Relaxed crystal structures

La2MgSiO6 (R-3), relaxed in PBEsol:
{"group": "R-3", "cell": {"a": 5.385, "c": 13.072}, "sites": [["La", "6c", 0, 0, 0.2503], ["Mg", "3a", 0, 0, 0], ["Si", "3b", 0, 0, 0.5], ["O", "18f", 0.5311, -0.0218, 0.2455]]}

LaNdAl2O6 (R32), relaxed in r2SCAN:
{"group": "R32", "cell": {"a": 5.353, "c": 13.017}, "sites": [["La", "3a", 0, 0, 0], ["Nd", "3b", 0, 0, 0.5], ["Al", "6c", 0, 0, 0.25], ["O", "9d", 0.5378, 0, 0], ["O", "9e", 0.4553, 0, 0.5]]}
